Relaxed surfaces of B6O (R-3m)

Miller indices refer to the conventional cell with roughly a = 5.4 Å, c = 12.3 Å. A slab's termination, or an adsorbate's site, needn't be the most stable one. Unless it was free, the lattice is the bulk crystal's, which may come from another functional.

A (21-31) slab (72 B and 12 O atoms), relaxed in r2SCAN:
84
Lattice="5.135 0 0 1.8371 11.444 0 0 0 24.8431" pbc="T T F"
B 2.78 7.776 6.684
B 1.411 8.606 6.89
B 1.417 6.997 7.034
O 3.509 5.105 7.404
B 2.775 9.135 7.571
B 2.895 6.311 7.686
B 3.842 7.865 8.069
B 5.482 7.872 8.067
B 5.592 3.494 8.448
B 4.128 4.425 8.483
B 6.415 9.433 8.459
B 1.293 6.438 8.616
B 4.223 2.708 8.777
O 5.764 10.595 8.765
O 1.214 0.876 9.181
B 5.687 5.036 9.216
B 2.898 8.884 9.228
B 2.852 7.081 9.317
B 0.551 2.066 9.464
B 1.332 7.99 9.542
B 1.481 3.609 9.801
B 3.187 3.592 9.782
B 5.167 10.723 10.048
B 4.165 5.074 10.137
B 1.802 0.18 10.257
B 4.109 2.156 10.392
O 3.455 6.349 10.443
B 3.627 9.845 10.418
B 5.693 4.609 10.941
O 5.851 8.102 10.87
B 3.345 0.778 11.002
B 0.516 2.814 11.083
B 5.136 9.384 11.207
B 4.148 3.712 11.275
B 2.683 10.805 11.565
B 6.124 10.829 11.575
B 2.829 6.478 11.803
B 1.836 0.811 11.917
B 1.333 7.356 12.013
B 1.294 5.583 12.116
B 3.616 9.396 12.131
O 1.126 2.097 12.237
O 3.522 3.851 12.606
B 3.354 0.364 12.727
B 2.869 7.996 12.712
B 5.153 10.036 12.83
B 2.812 5.137 12.927
B 3.656 10.914 13.04
B 3.802 6.587 13.279
B 5.496 6.562 13.268
B 0.5 2.236 13.569
B 1.349 8.008 13.637
B 4.132 3.133 13.76
B 1.303 5.17 13.842
B 4.09 1.339 13.902
O 5.77 9.29 13.973
B 2.859 7.547 14.425
O 3.031 11.043 14.4
B 5.674 3.792 14.451
B 2.846 5.768 14.586
B 0.483 0.873 14.706
B 1.318 6.669 14.795
B 3.167 2.339 15.042
B 1.461 2.356 15.061
B 5.153 9.402 15.302
B 4.097 3.881 15.379
B 3.633 10.311 15.526
B 4.097 0.911 15.627
B 3.587 8.508 15.615
O 3.434 5.072 15.662
B 5.56 3.239 16.066
O 5.856 6.796 16.079
B 5.192 10.953 16.227
B 0.521 1.523 16.36
B 4.191 2.454 16.395
B 5.205 7.959 16.384
B 2.644 9.527 16.774
B 6.138 9.52 16.776
B 3.59 11.08 17.157
B 3.71 8.256 17.272
O 1.139 0.843 17.439
B 5.068 10.394 17.809
B 5.074 8.785 17.953
B 3.705 9.616 18.159

A (10-11) slab (60 B and 10 O atoms), relaxed in r2SCAN with the first 24 atoms held:
70
Lattice="5.135 0 0 -2.324 4.579 0 0 0 33.8741" pbc="T T F"
B 0.972 1.06 13.462
B 2.305 3.233 13.462
B 4.587 0.336 14.037
B -1.332 3.97 13.996
O 1.68 2.121 14.231
O -0.706 3.586 15.292
B 3.846 0.792 15.486
B 2.305 1.737 15.527
B 2.326 0.068 16.061
B 3.803 2.474 16.061
B -0.358 1.264 16.928
B 1.332 1.29 16.946
B 2.263 2.807 16.946
B 1.522 4.326 16.928
B 2.305 0.08 17.813
B 3.783 2.487 17.813
B 3.803 0.817 18.347
B 2.263 1.763 18.388
O -0.644 3.548 18.582
O 4.429 0.433 19.643
B 1.522 2.218 19.837
B -0.019 3.164 19.878
B 0.002 1.494 20.412
B 1.479 3.901 20.412
O 3.957 0.723 6.595
B 0.917 2.589 6.942
B -0.454 3.431 6.947
B -0.546 1.735 7.329
B 1.017 4.281 7.329
B 1.013 1.475 8.221
B -1.488 3.009 8.238
B 1.954 3.008 8.221
B -0.545 4.544 8.238
B -0.523 1.798 9.111
B 0.971 4.232 9.111
B 0.983 2.549 9.639
B -0.56 3.496 9.67
O 3.992 0.702 9.901
O 1.605 2.167 10.936
B -1.292 3.945 11.132
B 4.626 0.312 11.182
B 0.99 1.05 11.708
B 2.323 3.221 11.708
B -0.547 1.381 12.598
B -1.291 2.9 12.574
B -0.36 4.418 12.574
B 1.332 4.442 12.598
B 1.521 1.174 21.276
B -0.991 2.716 21.3
B 2.453 2.691 21.276
B -0.059 4.233 21.3
B -0.016 1.505 22.166
B 1.462 3.912 22.166
B 1.483 2.242 22.692
B -0.058 3.188 22.742
O 4.504 0.388 22.938
O 2.117 1.853 23.973
B 5.125 0.006 24.235
B -0.79 3.637 24.204
B 1.497 0.757 24.763
B 2.814 2.901 24.763
B -0.805 2.589 25.636
B 0.138 4.125 25.636
B -0.039 1.079 25.653
B 1.831 4.126 25.653
B 1.52 0.82 26.546
B 2.768 2.853 26.546
B -0.897 3.703 26.927
B -2.268 4.544 26.932
O 2.152 1.831 27.28

A (10-11) slab (36 B and 6 O atoms), relaxed in r2SCAN+rVV10:
42
Lattice="5.1294 0 0 -2.319 4.5752 0 0 0 25.1675" pbc="T T F"
O 3.953 0.723 6.594
B 0.919 2.586 6.941
B -0.452 3.429 6.946
B -0.545 1.733 7.329
B 1.018 4.278 7.329
B 1.013 1.474 8.222
B -1.485 3.006 8.238
B 1.954 3.006 8.222
B -0.543 4.541 8.238
B -0.523 1.796 9.113
B 0.972 4.23 9.113
B 0.985 2.546 9.639
B -0.557 3.493 9.67
O 3.984 0.704 9.905
O 1.608 2.163 10.933
B -1.287 3.941 11.129
B 4.622 0.312 11.182
B 0.993 1.048 11.706
B 2.324 3.216 11.706
B -0.542 1.378 12.6
B -1.286 2.895 12.568
B -0.353 4.413 12.568
B 1.336 4.436 12.6
B 0.978 1.058 13.462
B 2.309 3.225 13.462
B 4.589 0.332 14.039
B -1.32 3.962 13.985
O 1.693 2.111 14.235
O -0.682 3.57 15.263
B 3.859 0.78 15.498
B 2.317 1.728 15.529
B 2.329 0.044 16.055
B 3.825 2.478 16.055
B -0.343 1.267 16.929
B 1.348 1.268 16.945
B 2.289 2.8 16.945
B 1.525 4.308 16.929
B -1.283 2.54 17.838
B -0.036 4.571 17.838
B 3.754 0.845 18.221
B 2.382 1.687 18.227
O -0.651 3.551 18.573

A (0001) slab (36 B and 6 O atoms), relaxed in r2SCAN+rVV10 with the first 14 atoms held:
42
Lattice="5.3694 0 0 -2.6847 4.6501 0 0 0 24.6134" pbc="T T F"
O 0 3.1 10.677
B 0 1.63 10.908
B -1.273 3.835 10.908
B 1.273 3.835 10.908
B 1.412 0.815 11.554
B 3.958 0.815 11.554
B 2.685 3.02 11.554
O 2.685 1.55 11.786
B 0 1.028 12.612
B -1.795 4.136 12.612
B 1.795 4.136 12.612
B 0 2.072 13.937
B -0.89 3.614 13.937
B 0.89 3.614 13.937
O 0 0 6.558
B 1.282 0.74 6.875
B 4.088 0.74 6.875
B 2.685 3.171 6.875
B -1.282 2.36 7.404
B 1.282 2.36 7.404
B 0 4.58 7.403
O 0 3.1 7.638
B 1.809 1.044 8.546
B 3.56 1.044 8.546
B 2.685 2.561 8.546
B 0.887 0.512 9.851
B 4.483 0.512 9.851
B 2.685 3.626 9.851
O 2.685 1.541 14.771
B 2.685 0.07 15.023
B 1.413 2.286 14.981
B 3.956 2.286 14.981
B 0 1.467 15.621
B -1.416 3.904 15.656
B 1.416 3.904 15.656
O 2.685 4.646 15.863
B -0.885 2.569 16.702
B 0.885 2.569 16.702
B 0 4.135 16.773
B 1.761 1.601 17.703
B 3.609 1.601 17.703
B 2.685 0.505 18.191

A (02-21) slab (60 B and 10 O atoms), relaxed in r2SCAN+rVV10:
70
Lattice="5.3694 0 0 -2.6847 8.3188 0 0 0 23.3566" pbc="T T F"
B 2.685 2.3 6.76
O 0 3.151 6.782
B 2.685 5.459 6.789
B -1.283 6.467 6.889
B 1.283 6.467 6.889
B -1.803 8.066 6.863
B 1.803 8.066 6.863
B 1.78 1.049 7.406
B 3.59 1.049 7.406
B 1.182 2.814 7.434
B 4.187 2.814 7.434
B 2.685 3.869 7.375
O 0 5.996 7.458
B 2.685 6.919 7.767
B 2.685 0.734 8.946
B 1.259 1.846 8.926
B 4.11 1.846 8.926
B 0 5.99 8.919
B 1.788 3.582 8.951
B 3.581 3.582 8.951
O 2.685 6.866 9.225
O 0 1.482 9.63
B 2.685 2.315 9.837
B -0.896 4.755 9.8
B 0.896 4.755 9.8
B 0 7.567 9.799
B -1.404 6.482 9.854
B 1.404 6.482 9.854
B 0 1.424 11.117
O 2.685 2.261 11.335
B 0 4.472 11.305
B -1.413 5.543 11.324
B 1.413 5.543 11.324
B -0.882 7.279 11.326
B 0.882 7.279 11.326
B 0.882 0.173 12.031
B 4.487 0.173 12.031
B 1.413 1.91 12.033
B 3.957 1.91 12.033
O 2.685 5.191 12.022
B 0 2.981 12.051
B 0 6.029 12.24
B 1.404 0.97 13.503
B 3.966 0.97 13.503
B 2.685 5.138 13.52
B 0.896 2.698 13.556
B 4.474 2.698 13.556
B 2.685 8.205 13.557
O 0 5.971 13.726
O 2.685 0.586 14.131
B 0 1.462 14.438
B 1.788 3.871 14.406
B 3.581 3.871 14.406
B -1.259 5.607 14.431
B 1.259 5.607 14.431
B 2.685 6.719 14.411
B 2.685 0.534 15.59
O 0 1.456 15.899
B -1.182 4.638 15.923
B 1.182 4.638 15.923
B 2.685 3.583 15.982
B -1.78 6.404 15.951
B 1.78 6.404 15.951
B 1.283 0.986 16.467
B 4.087 0.986 16.467
B -0.881 7.705 16.494
B 0.881 7.705 16.494
B 2.685 1.993 16.568
O 0 4.301 16.574
B 2.685 5.152 16.596

A (21-31) slab (72 B and 12 O atoms), relaxed in r2SCAN+rVV10:
84
Lattice="5.1294 0 0 1.8277 11.4338 0 0 0 24.8369" pbc="T T F"
B 2.774 7.773 6.683
B 1.404 8.604 6.889
B 1.41 6.993 7.031
O 3.502 5.101 7.401
B 2.769 9.134 7.57
B 2.888 6.308 7.684
B 3.833 7.861 8.069
B 5.471 7.867 8.067
B 5.585 3.49 8.442
B 4.12 4.421 8.48
B 6.403 9.429 8.459
B 1.287 6.434 8.614
B 4.214 2.702 8.772
O 5.751 10.592 8.763
O 1.213 0.872 9.177
B 5.678 5.032 9.213
B 2.889 8.879 9.227
B 2.845 7.076 9.316
B 0.549 2.062 9.46
B 1.324 7.984 9.541
B 1.478 3.605 9.798
B 3.181 3.588 9.779
B 5.155 10.714 10.047
B 4.158 5.071 10.134
B 1.799 0.18 10.256
B 4.103 2.153 10.389
O 3.45 6.346 10.441
B 3.616 9.836 10.417
B 5.684 4.604 10.938
O 5.835 8.093 10.867
B 3.341 0.778 11.001
B 0.515 2.811 11.081
B 5.124 9.374 11.205
B 4.14 3.707 11.272
B 2.672 10.795 11.563
B 6.11 10.82 11.574
B 2.822 6.471 11.798
B 1.833 0.812 11.915
B 1.325 7.349 12.008
B 1.288 5.577 12.111
B 3.606 9.387 12.129
O 1.126 2.098 12.235
O 3.512 3.844 12.602
B 3.35 0.364 12.726
B 2.86 7.989 12.708
B 5.141 10.026 12.829
B 2.805 5.13 12.922
B 3.643 10.904 13.039
B 3.794 6.58 13.274
B 5.485 6.556 13.263
B 0.498 2.234 13.565
B 1.342 8.001 13.632
B 4.123 3.13 13.756
B 1.297 5.164 13.836
B 4.083 1.337 13.899
O 5.76 9.283 13.97
B 5.664 3.789 14.448
B 2.85 7.539 14.42
O 3.015 11.029 14.396
B 2.839 5.762 14.581
B 0.48 0.871 14.703
B 1.311 6.661 14.79
B 3.16 2.337 15.039
B 1.457 2.353 15.058
B 5.141 9.391 15.296
B 4.089 3.879 15.377
B 3.62 10.299 15.521
B 4.09 0.909 15.624
B 3.577 8.497 15.61
O 3.425 5.069 15.66
B 5.553 3.239 16.065
O 5.844 6.783 16.074
B 5.178 10.941 16.223
B 0.518 1.521 16.357
B 4.182 2.452 16.395
B 5.192 7.946 16.378
B 2.633 9.514 16.768
B 6.124 9.508 16.77
B 3.578 11.068 17.153
B 3.696 8.241 17.267
O 1.136 0.84 17.436
B 5.056 10.382 17.806
B 5.062 8.772 17.948
B 3.692 9.603 18.154

A (10-11) slab (60 B and 10 O atoms), relaxed in r2SCAN+rVV10 with the first 24 atoms held:
70
Lattice="5.1294 0 0 -2.319 4.5752 0 0 0 33.8631" pbc="T T F"
B 0.974 1.059 13.46
B 2.306 3.228 13.46
B 4.585 0.334 14.034
B -1.324 3.964 13.994
O 1.677 2.12 14.23
O -0.695 3.578 15.286
B 3.846 0.789 15.481
B 2.306 1.734 15.522
B 2.328 0.064 16.055
B 3.806 2.47 16.055
B -0.352 1.261 16.922
B 1.335 1.286 16.941
B 2.266 2.803 16.941
B 1.527 4.319 16.922
B 2.306 0.077 17.808
B 3.784 2.483 17.808
B 3.806 0.813 18.341
B 2.266 1.759 18.382
O -0.642 3.545 18.577
O 4.435 0.427 19.633
B 1.527 2.213 19.829
B -0.013 3.159 19.87
B 0.009 1.488 20.403
B 1.487 3.894 20.403
O 3.954 0.722 6.593
B 0.92 2.585 6.94
B -0.452 3.428 6.945
B -0.544 1.733 7.329
B 1.019 4.277 7.329
B 1.014 1.473 8.222
B -1.484 3.006 8.239
B 1.955 3.005 8.222
B -0.542 4.54 8.239
B -0.522 1.795 9.112
B 0.973 4.229 9.112
B 0.986 2.545 9.639
B -0.556 3.492 9.671
O 3.985 0.703 9.903
O 1.61 2.162 10.933
B -1.286 3.941 11.131
B 4.622 0.311 11.18
B 0.992 1.048 11.706
B 2.324 3.216 11.706
B -0.544 1.378 12.596
B -1.286 2.896 12.572
B -0.354 4.413 12.572
B 1.335 4.437 12.596
B 1.526 1.169 21.267
B -0.983 2.71 21.291
B 2.458 2.685 21.267
B -0.051 4.227 21.291
B -0.01 1.499 22.157
B 1.469 3.906 22.157
B 1.49 2.236 22.683
B -0.05 3.182 22.733
O 4.502 0.385 22.93
O 2.127 1.844 23.96
B 5.126 0.002 24.224
B -0.781 3.63 24.192
B 1.504 0.752 24.751
B 2.82 2.893 24.751
B -0.031 1.074 25.641
B -0.795 2.582 25.624
B 0.148 4.117 25.624
B 1.838 4.117 25.641
B 1.527 0.815 26.534
B 2.774 2.845 26.534
B -0.885 3.694 26.918
B -2.257 4.537 26.923
O 2.158 1.825 27.27

A (11-29) slab (108 B and 18 O atoms), relaxed in r2SCAN+rVV10:
126
Lattice="9.1636 0 0 1.5731 9.1661 0 0 0 24.1462" pbc="T T F"
B 6.921 0.302 6.569
B 6.969 9.076 6.897
O 4.324 2.477 6.996
B 6.179 4.454 7.021
B 4.657 3.769 7.095
B 8.315 0.891 7.22
O 7.255 3.435 7.304
B 5.26 1.486 7.418
B 6.136 6.018 7.442
B 0.809 1.446 7.508
B 9.575 4.939 7.548
B 6.995 1.982 7.57
B 3.524 5.132 7.748
B 0.843 3.266 7.881
B 4.528 6.534 7.867
B 8.339 3.946 8.126
O 7.365 6.639 8.115
B 7.613 8.101 8.073
B 1.952 4.81 8.164
B 9.306 8.691 8.159
B 5.051 4.905 8.338
O 10.352 7.64 8.48
B 4.928 0.212 8.582
B 1.769 0.359 8.565
B 8.356 5.678 8.61
B 10.031 6.209 8.695
B 7.677 1.101 8.899
B 3.975 7.784 8.877
B 5.985 1.604 9.029
B 2.308 8.223 9.285
B 5.001 9.161 9.332
B 9.121 3.052 9.442
B 1.66 3.576 9.432
B 8.074 9.059 9.447
O 8.747 1.658 9.778
O 2.741 2.679 9.832
B 5.033 4.355 9.902
B 8.077 4.409 9.859
B 1.664 5.269 9.942
B 0.712 0.704 9.975
B 2.389 1.25 9.984
B 5.579 2.709 10.244
B 9.137 5.787 10.218
B 3.145 7.254 10.471
B 4.803 7.808 10.508
B 3.892 3.221 10.584
B 6.618 4.116 10.662
B 9.642 4.167 10.691
O 2.798 5.82 10.715
O 5.902 6.859 10.915
B 8.192 8.551 11.036
B 3.225 0.27 11.143
B 3.879 4.885 11.15
B 2.081 8.534 11.072
B 5.547 5.436 11.198
B 8.72 6.898 11.417
B 1.556 0.759 11.501
B 7.038 7.393 11.727
B 4.714 2.252 11.762
B 6.382 2.802 11.831
B 9.765 8.273 11.827
O 4.369 0.815 11.924
B 3.65 8.26 11.854
O 7.467 1.871 12.223
B 3.645 3.58 12.319
B 9.76 3.593 12.293
B 7.028 9.051 12.315
B 7.123 0.434 12.384
B 6.372 4.459 12.419
B 1.117 1.927 12.645
B 4.69 4.955 12.73
B 7.863 6.417 12.949
B 8.612 2.417 13.003
B 9.531 6.967 12.996
B 2.165 3.318 13.075
B 5.218 3.302 13.11
O 7.508 4.994 13.231
O 1.448 6.033 13.431
B 3.767 7.686 13.455
B 6.792 7.736 13.484
B 8.607 4.045 13.638
B 9.518 8.632 13.562
B 1.101 4.599 13.675
B 4.273 6.066 13.928
B 7.831 9.143 13.902
B 0.284 1.436 14.162
B 1.962 1.982 14.171
B 2.582 6.584 14.205
B 8.377 7.498 14.244
O 9.096 0.007 14.314
B 5.333 7.444 14.288
O 3.09 1.028 14.368
B 5.336 2.793 14.699
B 2.586 8.277 14.715
B 4.289 8.801 14.704
B 8.409 2.692 14.814
B 1.938 3.63 14.862
B 5.852 1.082 15.118
B 4.16 1.586 15.248
B 9.435 4.069 15.269
B 3.379 5.644 15.451
B 5.054 6.174 15.536
B 0.904 2.327 15.581
B 6.909 2.475 15.564
O 3.058 4.212 15.666
B 8.359 6.948 15.808
B 4.104 3.162 15.988
O 6.045 5.214 16.031
B 2.294 7.043 15.983
B 5.071 7.906 16.021
B 5.797 3.752 16.073
B 8.882 5.319 16.279
B 3.404 8.587 16.265
B 9.886 6.721 16.398
B 4.842 0.705 16.576
B 1.864 1.241 16.638
B 3.835 6.913 16.598
B 6.576 1.201 16.728
B 7.274 5.835 16.704
O 6.155 8.417 16.842
B 3.522 1.795 16.926
B 7.231 7.399 17.125
B 8.753 8.083 17.051
O 7.513 0.21 17.15
B 6.441 2.777 17.249
B 4.916 2.385 17.577

A (0001) slab (36 B and 6 O atoms), relaxed in r2SCAN+rVV10 with the first 14 atoms held:
42
Lattice="5.3694 0 0 -2.6847 4.6501 0 0 0 24.6134" pbc="T T F"
O 0 3.1 10.677
B 0 1.63 10.908
B -1.273 3.835 10.908
B 1.273 3.835 10.908
B 1.412 0.815 11.554
B 3.958 0.815 11.554
B 2.685 3.02 11.554
O 2.685 1.55 11.786
B 0 1.028 12.612
B -1.795 4.136 12.612
B 1.795 4.136 12.612
B 0 2.072 13.937
B -0.89 3.614 13.937
B 0.89 3.614 13.937
O 0 0 6.558
B 1.282 0.74 6.874
B 4.087 0.74 6.874
B 2.685 3.169 6.874
B -1.283 2.359 7.403
B 1.283 2.359 7.403
B 0 4.581 7.403
O 0 3.1 7.638
B 1.81 1.045 8.549
B 3.56 1.045 8.549
B 2.685 2.56 8.549
B 0.887 0.512 9.85
B 4.483 0.512 9.85
B 2.685 3.626 9.85
O 2.685 1.541 14.77
B 2.685 0.07 15.024
B 1.413 2.286 14.982
B 3.957 2.286 14.982
B 0 1.467 15.622
B -1.416 3.903 15.657
B 1.416 3.903 15.657
O 2.685 4.646 15.866
B -0.885 2.569 16.704
B 0.885 2.569 16.704
B 0 4.136 16.776
B 1.759 1.603 17.704
B 3.611 1.603 17.704
B 2.685 0.51 18.191

A (11-29) slab (108 B and 18 O atoms), relaxed in r2SCAN+rVV10:
126
Lattice="9.1636 0 0 1.5731 9.1661 0 0 0 23.8872" pbc="T T F"
O 10.221 9.089 6.466
B 8.797 6.585 6.64
B 1.639 1.756 6.75
B 5.781 3.305 6.75
B 9.734 7.873 6.703
B 4.68 2.24 7.029
B 2.15 0.296 7.132
B 7.258 3.072 7.182
B 0.451 0.62 7.293
O 8.595 3.405 7.347
B 8.986 4.874 7.369
B 3.222 1.625 7.463
B 1.382 5.326 7.544
B 6.198 1.941 7.75
O 2.476 4.353 7.742
B 0.431 2.342 7.84
B 4.792 5.987 7.943
B 2.113 2.912 7.952
B 7.912 6.016 7.98
B 1.365 6.861 8.144
B 5.308 4.352 8.215
B 8.914 7.337 8.417
B 3.628 4.86 8.543
B 2.981 0.277 8.638
B 6.368 5.746 8.626
B 2.869 8.893 8.561
O 2.543 7.473 8.817
B 9.378 5.752 8.87
O 5.63 8.495 9.028
B 6.346 1.01 9.11
B 9.34 1.038 9.079
B 3.63 6.521 9.141
B 2.936 1.934 9.218
B 5.296 7.056 9.205
B 1.234 2.428 9.459
B 8.439 8.545 9.481
B 4.443 3.878 9.774
B 6.12 4.417 9.835
B 6.762 9.033 9.817
B 7.91 0.748 9.919
B 1.763 0.788 9.893
O 4.076 2.464 10.027
O 7.205 3.482 10.229
B 3.376 5.199 10.313
B 5.172 1.513 10.403
B 9.486 5.169 10.384
B 6.11 6.078 10.416
B 6.848 2.05 10.467
B 0.851 3.526 10.694
B 4.43 6.579 10.727
B 8.334 4.03 11.033
B 7.584 8.06 11.015
B 1.907 4.912 11.109
B 4.939 4.931 11.13
B 9.25 8.602 11.078
O 7.241 6.624 11.207
O 10.345 7.659 11.434
B 1.9 0.209 11.499
B 4.95 0.2 11.574
B 8.324 5.691 11.621
B 7.665 1.081 11.679
B 9.996 6.235 11.675
B 4.003 7.709 11.905
B 5.986 1.585 11.982
B 9.157 3.06 12.213
B 2.324 8.213 12.208
B 1.664 3.603 12.266
B 5.039 9.095 12.313
B 8.089 9.085 12.388
O 8.807 1.635 12.453
O 2.748 2.67 12.681
B 0.738 0.692 12.809
B 5.049 4.364 12.757
B 8.082 4.383 12.778
B 2.405 1.234 12.873
B 1.655 5.265 12.854
B 5.559 2.715 13.16
B 9.138 5.769 13.193
B 3.14 7.245 13.421
B 3.878 3.217 13.471
B 9.666 4.126 13.504
B 4.817 7.781 13.485
B 6.612 4.095 13.574
O 2.784 5.813 13.658
O 5.913 6.831 13.86
B 2.079 8.546 13.968
B 8.226 8.506 13.994
B 3.227 0.261 14.071
B 3.869 4.878 14.052
B 5.546 5.416 14.113
B 1.55 0.749 14.406
B 8.755 6.866 14.428
B 4.693 2.238 14.683
B 6.359 2.773 14.746
B 7.052 7.361 14.67
B 3.643 8.284 14.777
B 9.812 8.256 14.808
O 4.359 0.8 14.859
B 0.611 3.543 15.018
O 7.446 1.821 15.07
B 7.007 9.018 15.249
B 7.12 0.401 15.326
B 3.621 3.549 15.261
B 6.361 4.434 15.344
B 1.075 1.957 15.47
B 8.624 2.434 15.743
B 4.681 4.943 15.672
B 2.077 3.279 15.908
B 5.197 3.307 15.944
B 7.875 6.382 15.935
B 9.558 6.953 16.047
O 7.513 4.941 16.145
B 3.791 7.353 16.137
B 8.607 3.969 16.343
B 6.766 7.67 16.424
B 1.002 4.42 16.518
O 1.394 5.889 16.54
B 9.538 8.674 16.594
B 2.731 6.223 16.705
B 7.839 8.998 16.755
B 5.309 7.054 16.858
B 4.208 5.989 17.138
B 8.349 7.538 17.137
B 0.255 1.422 17.184
B 1.192 2.709 17.247
O 8.932 0.205 17.421

A (12-32) slab (84 B and 14 O atoms), relaxed in r2SCAN+rVV10:
98
Lattice="7.4257 0 0 -3.2038 8.1331 0 0 0 24.7669" pbc="T T F"
B 4.244 0.192 6.736
B 2.118 4.74 6.829
O 1.209 3.828 6.93
B 2.738 0.521 7.132
B 3.03 5.985 7.098
B 0.056 7.139 7.124
B 4.555 3.194 7.396
B 4.586 6.032 7.532
B 3.955 1.67 7.611
B 5.263 4.53 7.616
B 1.727 6.968 7.593
O 6.688 1.112 7.81
B 5.429 0.575 7.951
B 3.622 4.669 8.098
B 0.664 3.521 8.266
B -1.031 7.587 8.367
O -2.37 7.046 8.548
B 2.553 1.195 8.716
B -0.314 2.101 8.711
B -1.047 3.769 8.719
B 0.4 6.485 8.734
B 4.262 1.118 9.268
B 1.365 2.221 9.298
B 0.226 4.91 9.289
B 1.695 7.573 9.28
O 3.044 4.442 9.462
B 1.675 3.904 9.658
B 0.015 7.931 9.726
B 4.558 6.832 9.943
B 6.08 2.684 10.066
O 4.729 2.092 10.277
B 0.087 1.686 10.416
B -1.041 4.394 10.412
B 3.547 5.459 10.437
B 2.865 7.128 10.406
B 7.357 0.098 10.966
B 1.358 2.782 10.988
B 0.651 4.449 10.956
B 5.234 5.486 10.976
O -0.481 7.789 11.118
B -1.836 7.195 11.321
B -0.327 3.081 11.43
B 4.223 1.977 11.668
B 2.509 6.016 11.738
O 1.148 5.448 11.938
B 3.209 0.63 12.139
B 2.527 2.304 12.108
B 3.949 4.983 12.104
B 2.864 7.723 12.083
B -2.87 7.746 12.628
B 4.901 0.653 12.684
B 3.816 3.393 12.663
B -2.188 6.072 12.659
O -0.808 2.928 12.829
B 5.256 2.36 13.029
B 3.542 6.399 13.099
B 0.666 5.295 13.337
B 2.175 1.181 13.445
O 0.82 0.587 13.648
B 3.612 0.145 13.801
B 2.531 2.89 13.791
B -0.312 3.927 13.811
B -1.018 5.594 13.779
B 4.218 2.917 14.33
B 4.9 1.248 14.361
B 1.38 3.983 14.355
B 0.252 6.69 14.351
O 3.036 6.284 14.49
B 1.685 5.692 14.701
B 3.207 1.544 14.824
B 0.325 0.445 15.041
B -1.336 4.472 15.109
O 4.721 3.934 15.304
B 6.07 0.803 15.487
B 0.113 3.466 15.478
B -1.026 6.155 15.468
B 3.503 7.258 15.499
B -0.06 1.891 16.033
B 1.386 4.607 16.048
B 0.654 6.275 16.056
B -2.213 7.181 16.051
O 2.71 1.33 16.219
B 1.37 0.789 16.4
B -0.324 4.855 16.501
B 4.143 3.707 16.668
B 2.336 7.801 16.815
O 1.077 7.264 16.957
B 6.038 1.408 17.174
B 3.179 2.344 17.235
B 2.502 3.846 17.15
B 3.81 6.706 17.155
B 3.21 5.183 17.371
B 0.283 1.237 17.643
B -2.399 7.855 17.635
B 4.736 2.391 17.669
O -0.87 4.548 17.837
B 5.647 3.636 17.938
B 6.725 0.051 18.03

A (13-44) slab (108 B and 18 O atoms), relaxed in r2SCAN+rVV10:
126
Lattice="7.4257 0 0 0.6788 11.559 0 0 0 23.886" pbc="T T F"
B 0.667 11.043 6.455
B 7.255 9.721 6.901
B 2.873 8.43 7.029
O 1.11 6.106 7.123
B 2.189 6.855 7.105
O 2.733 0.077 7.197
B 0.075 0.959 7.173
B 1.531 9.593 7.227
B 4.011 2.494 7.539
B 4.446 8.371 7.541
B 2.11 11.232 7.473
B 0.472 2.584 7.551
B 4.061 5.624 7.634
B 5.147 6.816 7.744
B 2.283 2.843 7.842
B 6.162 0.117 7.995
B 3.157 1.102 8.003
B 3.778 4.059 8.099
B 3.473 7.075 8.224
B 6.31 9.962 8.167
O 6.814 3.437 8.273
B 4.907 1.271 8.434
O 4.985 9.485 8.415
B 0.663 6.006 8.512
B 7.812 9.034 8.528
B 5.347 3.007 8.569
B 0.405 0.289 8.744
B 6.383 6.366 8.88
B 1.708 10.18 8.947
B 7.144 4.682 9.159
B 2.225 1.894 9.322
B 7.673 7.533 9.329
B 2.551 3.683 9.383
B 7.417 10.523 9.36
O 3.016 7.136 9.647
B 3.67 0.947 9.73
O 0.898 1.339 9.663
B 4.284 3.777 9.843
B 1.377 4.844 9.763
B 4.528 9.502 9.792
B 1.673 6.581 9.882
B 4.976 2.109 10.084
B 2.843 9.887 10.15
B 6.069 5.426 10.398
B 3.286 2.497 10.541
B 6.377 7.179 10.509
B 3.513 8.24 10.461
B 4.157 11.041 10.548
O 4.73 4.876 10.732
O 6.943 10.624 10.769
B 7.51 4.478 10.925
B 0.365 1.436 11.007
B 5.219 8.327 10.979
B 0.633 7.307 11.07
B 5.588 10.069 11.072
B 6.101 1.827 11.322
B 1.348 5.658 11.355
B 6.76 0.171 11.629
B 2.471 8.981 11.633
B 7.383 2.992 11.723
B 7.071 6.028 11.727
B 2.855 10.718 11.706
O 1.096 8.442 11.935
O 2.786 2.554 11.951
B 1.027 0.278 12.18
B 4.237 4.968 12.159
B 3.925 8.004 12.163
B 1.411 2.015 12.252
B 4.548 10.825 12.257
B 2.535 5.338 12.531
B 5.207 9.169 12.564
B 5.72 0.927 12.814
B 3.25 3.688 12.816
B 6.089 2.669 12.907
B 3.518 9.56 12.879
B 3.798 6.518 12.961
O 4.365 0.372 13.117
O 6.578 6.12 13.154
B 0.596 8.499 13.345
B 7.83 11.514 13.338
B 0.369 2.756 13.425
B 4.931 3.817 13.377
B 5.239 5.57 13.488
B 1.04 1.109 13.736
B 6.333 8.887 13.802
B 2.209 4.415 14.004
B 7.024 7.219 14.043
B 6.781 1.494 14.094
B 2.506 6.152 14.123
O 0.867 3.86 14.239
O 2.984 9.656 14.223
B 7.638 10.049 14.156
B 3.891 0.473 14.526
B 1.332 7.313 14.503
B 3.635 3.463 14.557
B 1.657 9.102 14.564
B 4.164 6.314 14.727
B 2.175 0.816 14.939
B 4.925 4.63 15.006
B 3.478 10.707 15.142
B 5.961 7.989 15.317
B 3.497 1.961 15.358
B 3.219 4.99 15.374
O 6.323 1.511 15.471
B 6.402 9.725 15.452
O 4.495 7.559 15.613
B 4.998 1.034 15.719
B 0.409 3.921 15.662
B 7.53 6.937 15.787
B 0.725 9.894 15.883
B 5.147 10.879 15.891
B 1.6 8.153 16.044
B 6.161 4.18 16.142
B 6.862 2.625 16.345
B 7.247 5.371 16.252
B 3.411 8.412 16.335
B 7.298 8.502 16.347
B 2.452 11.323 16.413
B 2.351 1.403 16.659
B 3.807 10.037 16.713
O 1.149 10.919 16.689
B 1.694 4.141 16.781
O 2.772 4.89 16.763
B 1.01 2.566 16.857
B 4.053 1.275 16.985
B 3.894 11.512 17.431
